Relaxed structures from a DFT study of Ru(cod) adsorbed on Ru(0001)

They can include metastable forms and reference structures, such as a clean host or a free molecule. Learned potentials proposed many of the starting structures, and made any amorphous part.

A slab (C8H12Ru65), relaxed in rev-vdW-DF2 with the first 32 atoms held:
85
Lattice="10.8425 0 0 -5.4212 9.3898 0 0 0 25" pbc="T T F"
Ru 0 1.565 6
Ru 2.711 1.565 6
Ru 5.421 1.565 6
Ru 8.132 1.565 6
Ru -1.355 3.912 6
Ru 1.355 3.912 6
Ru 4.066 3.912 6
Ru 6.777 3.912 6
Ru -2.711 6.26 6
Ru 0 6.26 6
Ru 2.711 6.26 6
Ru 5.421 6.26 6
Ru -4.066 8.607 6
Ru -1.355 8.607 6
Ru 1.355 8.607 6
Ru 4.066 8.607 6
Ru 1.355 0.783 8.138
Ru 4.066 0.783 8.138
Ru 6.777 0.783 8.138
Ru 9.487 0.783 8.138
Ru 0 3.13 8.138
Ru 2.711 3.13 8.138
Ru 5.421 3.13 8.138
Ru 8.132 3.13 8.138
Ru -1.355 5.477 8.138
Ru 1.355 5.477 8.138
Ru 4.066 5.477 8.138
Ru 6.777 5.477 8.138
Ru -2.711 7.825 8.138
Ru 0 7.825 8.138
Ru 2.711 7.825 8.138
Ru 5.421 7.825 8.138
Ru -4.051 8.603 10.25
Ru 4.062 8.609 10.247
Ru 0.002 1.563 10.265
Ru 2.72 1.566 10.27
Ru 5.425 1.552 10.279
Ru 8.138 1.564 10.264
Ru -1.353 3.908 10.264
Ru 1.364 3.912 10.264
Ru 4.068 3.912 10.268
Ru 6.782 3.901 10.255
Ru 5.426 6.248 10.288
Ru -2.713 6.257 10.276
Ru 0.009 6.258 10.271
Ru 2.727 6.254 10.289
Ru -1.351 8.602 10.273
Ru 1.36 8.603 10.274
Ru 1.359 0.788 12.332
Ru 4.055 0.777 12.335
Ru 6.791 0.783 12.331
Ru 9.487 0.777 12.333
Ru 0.005 3.137 12.328
Ru 2.698 3.116 12.323
Ru 5.429 3.085 12.33
Ru 8.127 3.145 12.328
Ru -1.35 5.47 12.328
Ru 1.344 5.477 12.331
Ru 0.001 7.819 12.332
Ru 2.705 7.835 12.338
Ru 5.423 7.955 12.339
Ru 6.852 5.426 12.368
Ru 4.03 5.461 12.42
Ru -2.735 7.818 12.361
H 3.514 4.797 14.342
Ru 5.687 6.643 14.32
H 5.378 3.249 14.597
C 4.387 5.105 14.996
H -2.691 5.597 15.08
C 5.225 3.935 15.467
H 3.308 6.889 15.524
C 7.176 5.654 15.572
H 7.33 3.526 15.741
C 4.162 6.261 15.806
H -3.305 7.726 15.918
C 6.618 4.314 16.036
C 6.822 6.918 16.128
H 4.657 3.328 16.199
H 6.584 4.3 17.139
C 4.628 6.36 17.247
C 5.94 7.157 17.333
H 5.705 8.233 17.366
H 4.757 5.352 17.669
H 3.85 6.85 17.852
H 6.48 6.927 18.272

A slab (C8H12Ru65), relaxed in rev-vdW-DF2 with the first 32 atoms held:
85
Lattice="10.8425 0 0 -5.4212 9.3898 0 0 0 25" pbc="T T F"
Ru 0 1.565 6
Ru 2.711 1.565 6
Ru 5.421 1.565 6
Ru 8.132 1.565 6
Ru -1.355 3.912 6
Ru 1.355 3.912 6
Ru 4.066 3.912 6
Ru 6.777 3.912 6
Ru -2.711 6.26 6
Ru 0 6.26 6
Ru 2.711 6.26 6
Ru 5.421 6.26 6
Ru -4.066 8.607 6
Ru -1.355 8.607 6
Ru 1.355 8.607 6
Ru 4.066 8.607 6
Ru 1.355 0.783 8.138
Ru 4.066 0.783 8.138
Ru 6.777 0.783 8.138
Ru 9.487 0.783 8.138
Ru 0 3.13 8.138
Ru 2.711 3.13 8.138
Ru 5.421 3.13 8.138
Ru 8.132 3.13 8.138
Ru -1.355 5.477 8.138
Ru 1.355 5.477 8.138
Ru 4.066 5.477 8.138
Ru 6.777 5.477 8.138
Ru -2.711 7.825 8.138
Ru 0 7.825 8.138
Ru 2.711 7.825 8.138
Ru 5.421 7.825 8.138
Ru 0.008 6.245 10.248
Ru -1.353 8.61 10.25
Ru 0.015 1.564 10.279
Ru 2.719 1.56 10.273
Ru 5.431 1.557 10.274
Ru 8.144 1.564 10.253
Ru -1.352 3.907 10.262
Ru 1.365 3.907 10.276
Ru 4.07 3.91 10.271
Ru 6.785 3.905 10.265
Ru -2.704 6.255 10.266
Ru 2.714 6.266 10.29
Ru 5.425 6.257 10.264
Ru -4.065 8.603 10.27
Ru 1.369 8.606 10.289
Ru 4.072 8.602 10.269
Ru 1.369 0.772 12.333
Ru 9.523 0.809 12.332
Ru -0.004 3.141 12.331
Ru 2.717 3.131 12.333
Ru 5.427 3.137 12.329
Ru 8.123 3.116 12.327
Ru -1.349 5.476 12.332
Ru 1.35 5.459 12.34
Ru 4.075 5.465 12.33
Ru 6.773 5.472 12.328
Ru -2.714 7.825 12.335
Ru -0.108 7.755 12.34
Ru 5.438 7.818 12.321
Ru 4.088 0.757 12.357
Ru 6.789 0.876 12.37
Ru 2.741 7.802 12.411
Ru 0.907 8.641 14.314
H 3.586 7.669 14.366
H 9.43 0.664 14.598
C 2.889 8.277 15.013
H 6.015 1.92 15.052
C 8.905 0.201 15.471
H 1.858 6.468 15.546
C 6.445 1.047 15.554
H 8.218 2.234 15.719
C 1.984 7.523 15.82
H 4.465 0.339 15.894
C 7.883 1.23 16.024
C 5.52 0.12 16.113
H 9.711 0.02 16.21
H 7.905 1.218 17.127
C 1.66 7.891 17.257
C 0.32 8.639 17.33
H -0.502 7.906 17.367
H 2.471 8.504 17.678
H 1.615 6.977 17.869
H 0.25 9.234 18.261

A slab (C8H12Ru65), relaxed in rev-vdW-DF2 with the first 32 atoms held:
85
Lattice="10.8425 0 0 -5.4212 9.3898 0 0 0 25" pbc="T T F"
Ru 0 1.565 6
Ru 2.711 1.565 6
Ru 5.421 1.565 6
Ru 8.132 1.565 6
Ru -1.355 3.912 6
Ru 1.355 3.912 6
Ru 4.066 3.912 6
Ru 6.777 3.912 6
Ru -2.711 6.26 6
Ru 0 6.26 6
Ru 2.711 6.26 6
Ru 5.421 6.26 6
Ru -4.066 8.607 6
Ru -1.355 8.607 6
Ru 1.355 8.607 6
Ru 4.066 8.607 6
Ru 1.355 0.783 8.138
Ru 4.066 0.783 8.138
Ru 6.777 0.783 8.138
Ru 9.487 0.783 8.138
Ru 0 3.13 8.138
Ru 2.711 3.13 8.138
Ru 5.421 3.13 8.138
Ru 8.132 3.13 8.138
Ru -1.355 5.477 8.138
Ru 1.355 5.477 8.138
Ru 4.066 5.477 8.138
Ru 6.777 5.477 8.138
Ru -2.711 7.825 8.138
Ru 0 7.825 8.138
Ru 2.711 7.825 8.138
Ru 5.421 7.825 8.138
Ru -1.339 8.607 10.25
Ru 0.004 1.566 10.268
Ru 2.717 1.562 10.266
Ru 5.428 1.564 10.263
Ru 8.14 1.553 10.279
Ru -1.35 3.908 10.267
Ru 1.361 3.91 10.266
Ru 4.075 3.909 10.264
Ru 6.784 3.901 10.253
Ru -2.704 6.249 10.288
Ru -0.002 6.255 10.286
Ru 2.716 6.258 10.268
Ru 5.433 6.255 10.271
Ru -4.064 8.604 10.253
Ru 1.365 8.603 10.275
Ru 4.074 8.601 10.275
Ru 1.353 0.788 12.336
Ru 4.069 0.779 12.333
Ru 6.768 0.783 12.332
Ru 9.503 0.778 12.334
Ru 0.002 3.131 12.325
Ru 2.713 3.135 12.328
Ru 5.428 3.142 12.329
Ru 8.127 3.093 12.332
Ru 1.358 5.476 12.332
Ru 4.064 5.471 12.328
Ru 0.009 7.833 12.341
Ru 2.712 7.817 12.333
Ru 6.697 5.41 12.377
Ru -1.302 5.46 12.385
Ru 5.45 7.822 12.353
Ru -2.701 7.952 12.352
Ru -2.933 6.582 14.291
H -0.778 4.788 14.647
H 8.211 3.266 14.844
H 5.402 5.566 14.975
C -1.644 5.103 15.259
C 6.336 5.678 15.537
C 8.298 3.973 15.697
H -0.694 6.972 15.685
H 5.929 7.761 15.658
H 6.182 3.572 15.861
C -1.535 6.324 15.966
C 6.63 6.987 16.001
C 6.868 4.387 16.142
H 8.79 3.394 16.504
H 6.825 4.463 17.241
C -3.431 7.357 17.238
H -3.191 8.43 17.173
C -2.128 6.553 17.343
H -2.303 5.588 17.841
H -1.401 7.095 17.966
H -4.05 7.231 18.148

A slab (C8H12Ru65), relaxed in rev-vdW-DF2 with the first 32 atoms held:
85
Lattice="10.8425 0 0 -5.4212 9.3898 0 0 0 25" pbc="T T F"
Ru 0 1.565 6
Ru 2.711 1.565 6
Ru 5.421 1.565 6
Ru 8.132 1.565 6
Ru -1.355 3.912 6
Ru 1.355 3.912 6
Ru 4.066 3.912 6
Ru 6.777 3.912 6
Ru -2.711 6.26 6
Ru 0 6.26 6
Ru 2.711 6.26 6
Ru 5.421 6.26 6
Ru -4.066 8.607 6
Ru -1.355 8.607 6
Ru 1.355 8.607 6
Ru 4.066 8.607 6
Ru 1.355 0.783 8.138
Ru 4.066 0.783 8.138
Ru 6.777 0.783 8.138
Ru 9.487 0.783 8.138
Ru 0 3.13 8.138
Ru 2.711 3.13 8.138
Ru 5.421 3.13 8.138
Ru 8.132 3.13 8.138
Ru -1.355 5.477 8.138
Ru 1.355 5.477 8.138
Ru 4.066 5.477 8.138
Ru 6.777 5.477 8.138
Ru -2.711 7.825 8.138
Ru 0 7.825 8.138
Ru 2.711 7.825 8.138
Ru 5.421 7.825 8.138
Ru 0.008 1.568 10.264
Ru 2.713 1.562 10.266
Ru 5.429 1.565 10.259
Ru 8.139 1.563 10.283
Ru -1.342 3.91 10.256
Ru 1.369 3.913 10.28
Ru 4.076 3.908 10.281
Ru 6.783 3.909 10.262
Ru -2.705 6.257 10.266
Ru 0.004 6.257 10.263
Ru 2.718 6.251 10.278
Ru 5.425 6.257 10.264
Ru -4.06 8.605 10.266
Ru -1.348 8.606 10.266
Ru 1.367 8.597 10.252
Ru 4.067 8.604 10.271
Ru 1.337 0.784 12.333
Ru 4.061 0.778 12.334
Ru 0.019 3.142 12.335
Ru 2.716 3.119 12.336
Ru 5.438 3.116 12.346
Ru -1.362 5.47 12.332
Ru 1.35 5.483 12.335
Ru 4.076 5.483 12.334
Ru 6.783 5.48 12.329
Ru -2.708 7.823 12.329
Ru 0.003 7.828 12.332
Ru 2.711 7.811 12.34
Ru 5.415 7.835 12.334
Ru 6.665 0.709 12.38
Ru 9.574 0.73 12.359
Ru 8.151 3.262 12.373
Ru 7.906 1.607 14.209
H -0.286 1.467 15.128
H 6.745 3.941 15.105
H 3.909 8.845 15.206
H 5.622 1.879 15.575
H -1.801 4.394 15.63
C 7.307 3.179 15.658
C 8.942 0.285 15.808
C 9.676 1.461 15.779
C 6.631 1.988 15.989
C 8.55 3.7 16.332
H 1.826 8.515 16.318
C -1.277 2.61 16.753
H -0.285 3.079 16.839
C 2.435 9.306 16.783
C 6.943 1.093 17.174
H 8.272 4.305 17.218
H 5.999 0.689 17.569
H 2.889 8.85 17.686
H 9.316 2.222 17.752
H 7.389 1.682 17.988

A slab (C8H12Ru65), relaxed in rev-vdW-DF2 with the first 32 atoms held:
85
Lattice="10.8425 0 0 -5.4212 9.3898 0 0 0 25" pbc="T T F"
Ru 0 1.565 6
Ru 2.711 1.565 6
Ru 5.421 1.565 6
Ru 8.132 1.565 6
Ru -1.355 3.912 6
Ru 1.355 3.912 6
Ru 4.066 3.912 6
Ru 6.777 3.912 6
Ru -2.711 6.26 6
Ru 0 6.26 6
Ru 2.711 6.26 6
Ru 5.421 6.26 6
Ru -4.066 8.607 6
Ru -1.355 8.607 6
Ru 1.355 8.607 6
Ru 4.066 8.607 6
Ru 1.355 0.783 8.138
Ru 4.066 0.783 8.138
Ru 6.777 0.783 8.138
Ru 9.487 0.783 8.138
Ru 0 3.13 8.138
Ru 2.711 3.13 8.138
Ru 5.421 3.13 8.138
Ru 8.132 3.13 8.138
Ru -1.355 5.477 8.138
Ru 1.355 5.477 8.138
Ru 4.066 5.477 8.138
Ru 6.777 5.477 8.138
Ru -2.711 7.825 8.138
Ru 0 7.825 8.138
Ru 2.711 7.825 8.138
Ru 5.421 7.825 8.138
Ru 0.005 1.56 10.265
Ru 2.715 1.563 10.263
Ru 5.427 1.554 10.28
Ru 8.136 1.564 10.266
Ru -1.35 3.909 10.266
Ru 1.361 3.909 10.266
Ru 4.074 3.902 10.258
Ru 6.777 3.905 10.264
Ru -2.707 6.262 10.269
Ru 0.004 6.258 10.264
Ru 2.717 6.256 10.26
Ru 5.427 6.256 10.284
Ru -4.051 8.603 10.25
Ru -1.344 8.606 10.278
Ru 1.364 8.602 10.282
Ru 4.07 8.6 10.259
Ru 1.353 0.778 12.332
Ru 4.059 0.784 12.335
Ru 6.788 0.785 12.336
Ru 9.49 0.786 12.334
Ru 0.002 3.128 12.329
Ru 2.713 3.138 12.333
Ru 5.421 3.109 12.337
Ru 8.121 3.145 12.334
Ru -1.368 5.479 12.333
Ru 1.355 5.471 12.329
Ru -2.698 7.832 12.339
Ru -0.001 7.813 12.334
Ru 2.728 7.817 12.344
Ru 3.958 5.396 12.376
Ru 6.87 5.422 12.36
Ru 5.429 7.962 12.382
Ru 5.269 6.41 14.198
H 2.687 6.479 15.142
H 6.529 4.126 15.219
H -2.991 6.085 15.169
H 4.032 8.42 15.491
C 3.624 6.341 15.695
H 3.292 4.252 15.794
C 6.192 4.959 15.846
C 6.947 6.117 15.788
C 4.399 7.491 15.942
H -3.568 8.176 16.152
C 3.706 5.038 16.447
C -4.014 7.32 16.685
C 5.136 4.632 16.874
H 5.149 3.545 17.044
C 5.381 7.674 17.084
H 3.051 5.075 17.339
H 5.357 8.727 17.401
H -3.393 7.166 17.589
H 5.396 5.102 17.834
H 5.063 7.084 17.956
